Relaxed structures: F-43m AgI(110) on Fd-3m Si(110)

2 cells of AgI(110) on 3 of Si(110), with [001] along [1-1-2]; the film is strained by +2.1% and +2.1% in the plane and −2.8% along its normal. The learned potential PET-MAD placed the film on the substrate, for up to three pairs of terminations. DFT then relaxed up to 6 Å on each side of the interface, with the rest of the substrate held and the rest of the film rigid, and the same atoms of each slab alone.

The interface (16 Ag, 6 H, 16 I and 72 Si atoms), relaxed in r2SCAN+rVV10:
110
Lattice="3.8403 5.431 0 -7.6806 5.431 0 0 0 53.76" pbc="T T F"
H 0.008 2.223 6.85
H -5.749 4.58 6.85
H -1.909 4.58 6.85
H 1.932 4.58 6.85
H -3.832 7.654 6.85
H 0.008 7.654 6.85
Si 0.008 1.355 8.067
Si -5.753 5.451 8.066
Si -1.913 5.451 8.066
Si 1.927 5.451 8.066
Si -3.832 6.786 8.067
Si 0.008 6.786 8.067
Si -3.835 2.723 9.966
Si 0.006 2.723 9.966
Si -5.754 4.077 9.965
Si -1.914 4.077 9.965
Si 1.927 4.077 9.965
Si -3.835 8.154 9.966
Si 0.004 1.359 11.879
Si -5.758 5.435 11.88
Si -1.918 5.435 11.88
Si 1.922 5.435 11.88
Si -3.836 6.79 11.879
Si 0.004 6.79 11.879
Si -3.84 2.716 13.793
Si 0 2.716 13.793
Si -5.76 4.073 13.793
Si -1.92 4.073 13.793
Si 1.92 4.073 13.793
Si -3.84 8.146 13.793
Si 0 1.358 15.713
Si -5.76 5.431 15.713
Si -1.92 5.431 15.713
Si 1.92 5.431 15.713
Si -3.84 6.789 15.713
Si 0 6.789 15.713
Si -3.84 2.716 17.634
Si 0 2.716 17.634
Si -5.76 4.073 17.634
Si -1.92 4.073 17.634
Si 1.92 4.073 17.634
Si -3.84 8.146 17.634
Si 0 1.358 19.554
Si -5.76 5.431 19.554
Si -1.92 5.431 19.554
Si 1.92 5.431 19.554
Si -3.84 6.789 19.554
Si 0 6.789 19.554
Si -3.84 2.716 21.474
Si 0 2.716 21.474
Si -5.76 4.073 21.474
Si -1.92 4.073 21.474
Si 1.92 4.073 21.474
Si -3.84 8.146 21.474
Si 0 1.358 23.394
Si -5.76 5.431 23.394
Si -1.92 5.431 23.394
Si 1.92 5.431 23.394
Si -3.84 6.789 23.394
Si 0 6.789 23.394
Si -3.834 2.719 25.307
Si 0.02 2.702 25.329
Si -1.905 4.057 25.288
Si 1.932 4.073 25.316
Si -3.849 8.135 25.326
Si -1.93 9.499 25.344
Si -1.916 5.391 27.194
Si 1.976 5.486 27.235
Si -3.834 6.74 27.216
Si -0.001 6.748 27.192
Si 0.042 1.422 27.307
Si -5.764 5.416 27.306
Si 1.954 3.757 28.78
Si -3.685 2.771 29.018
Si -1.935 9.296 29.123
Si -1.907 4.258 29.214
Si -0.071 2.789 29.252
Si -3.813 7.912 29.269
Ag -2.781 5.936 30.757
I 0.64 6.681 31.042
Ag 0.257 1.632 31.323
I -5.901 4.672 31.573
Ag -4.474 7.88 31.681
I 1.241 3.212 33.529
I -2.825 6.223 33.651
Ag -0.168 5.587 33.775
Ag 0.155 1.679 35.656
Ag -3.685 4.395 35.656
I 1.162 7.179 35.654
I -2.678 9.894 35.654
I 1.162 3.105 37.892
I -2.678 5.821 37.892
Ag 0.155 5.753 37.893
Ag -3.685 8.468 37.893
Ag 0.155 1.679 40.13
Ag -3.685 4.395 40.13
I 1.162 7.179 40.129
I -2.678 9.894 40.129
I 1.162 3.105 42.366
I -2.678 5.821 42.366
Ag 0.155 5.753 42.367
Ag -3.685 8.468 42.367
I -2.438 1.732 44.515
I -6.278 4.448 44.515
Ag 0.498 1.632 44.769
Ag -3.342 4.347 44.769
Ag -0.617 5.458 45.542
Ag -4.457 8.174 45.542
I 0.884 3.439 46.853
I -2.956 6.155 46.853

The strained slab of F-43m AgI(110) alone (16 Ag and 16 I atoms), relaxed in r2SCAN+rVV10:
32
Lattice="3.8403 5.431 0 -7.6806 5.431 0 0 0 28.8" pbc="T T F"
I 0.869 7.432 6.565
I -2.971 10.147 6.565
Ag -0.63 1.3 7.881
Ag -4.47 4.016 7.881
Ag 0.496 5.615 8.636
Ag -3.344 8.331 8.636
I 1.397 3.003 8.887
I -2.443 5.719 8.887
Ag 0.145 1.596 11.038
Ag -3.695 4.312 11.038
I 1.152 7.095 11.037
I -2.689 9.811 11.037
I 1.152 3.022 13.274
I -2.689 5.738 13.274
Ag 0.145 5.67 13.275
Ag -3.695 8.385 13.275
Ag 0.145 1.596 15.513
Ag -3.695 4.312 15.513
I 1.152 7.095 15.511
I -2.689 9.811 15.511
I 1.152 3.022 17.749
I -2.689 5.738 17.749
Ag 0.145 5.67 17.75
Ag -3.695 8.385 17.75
I 1.392 7.08 19.898
I -2.449 9.796 19.898
Ag 0.488 1.548 20.151
Ag -3.353 4.264 20.151
Ag -0.628 5.375 20.924
Ag -4.468 8.09 20.924
I 0.874 3.356 22.235
I -2.967 6.071 22.235
